Relaxed point defects in Ba3FeN3 (P63/m)

Each is one defect in a periodic cell, named by the atoms that it adds and removes. Nearby atoms may have rearranged, and its site needn't be the most stable one. Unless it was free, the lattice is the bulk crystal's, which may come from another functional.

One N vacancy (Ba36Fe12N35, net moment 1 μB), relaxed in r2SCAN:
83
Lattice="0 0 11.1123 12.1539 7.0171 0 -12.1539 7.0171 0" pbc="T T T"
Ba 1.8 1.86 1.389
N -0.769 3.074 1.389
Ba 4.96 4.438 1.389
Ba -3.315 4.466 1.389
Fe -0.127 4.652 1.389
N -6.399 4.787 1.389
N -9.07 6.123 1.389
N -0.963 6.139 1.389
N 7.192 6.103 1.389
Ba -6.662 7.597 1.389
Ba 1.416 7.647 1.389
Ba 9.56 7.617 1.389
Ba -2.243 8.949 1.389
Ba 5.846 8.978 1.389
N -4.782 10.157 1.389
N 3.273 10.157 1.389
Ba 0.773 11.485 1.389
Fe -4.001 11.694 1.389
Fe 4.036 11.7 1.389
N -2.285 11.802 1.389
N 2.328 2.248 4.145
Fe 4.048 2.342 4.155
Ba -0.798 2.542 4.17
N -3.298 3.883 4.171
N 4.824 3.878 4.166
Ba -5.871 5.06 4.175
Ba 2.228 5.057 4.219
Ba -9.553 6.422 4.177
Ba -1.451 6.419 4.162
Ba 6.654 6.436 4.17
N -7.159 7.921 4.168
N 0.959 7.925 4.166
N 9.033 7.922 4.172
N -1.716 9.251 4.168
N 6.37 9.255 4.166
Fe 0.002 9.355 4.17
Fe 8.089 9.36 4.171
Ba -4.835 9.55 4.176
Ba 3.258 9.563 4.167
N 0.77 10.896 4.175
Ba -1.807 12.072 4.166
Ba 1.814 1.953 6.945
N -0.755 3.155 6.945
Ba -3.248 4.479 6.945
Ba 4.855 4.472 6.945
Fe -8.108 4.685 6.945
Fe 0.018 4.688 6.945
N -6.391 4.787 6.945
N 1.742 4.798 6.945
N -9.055 6.124 6.945
N -0.932 6.118 6.945
N 7.159 6.109 6.945
Ba -6.653 7.607 6.945
Ba 1.451 7.627 6.945
Ba 9.549 7.602 6.945
Ba -2.236 8.968 6.945
Ba 5.856 8.983 6.945
N -4.814 10.15 6.945
N 3.277 10.163 6.945
Ba 0.784 11.492 6.945
Fe -4.046 11.691 6.945
N -2.329 11.796 6.945
N 2.328 2.248 9.745
Fe 4.048 2.342 9.735
Ba -0.798 2.542 9.72
N -3.298 3.883 9.72
N 4.824 3.878 9.724
Ba -5.871 5.06 9.716
Ba 2.228 5.057 9.671
Ba -9.553 6.422 9.713
Ba -1.451 6.419 9.729
Ba 6.654 6.436 9.72
N -7.159 7.921 9.722
N 0.959 7.925 9.724
N 9.033 7.922 9.719
N -1.716 9.251 9.723
N 6.37 9.255 9.725
Fe 0.002 9.355 9.721
Fe 8.089 9.36 9.72
Ba -4.835 9.55 9.714
Ba 3.258 9.563 9.723
N 0.77 10.896 9.716
Ba -1.807 12.072 9.724
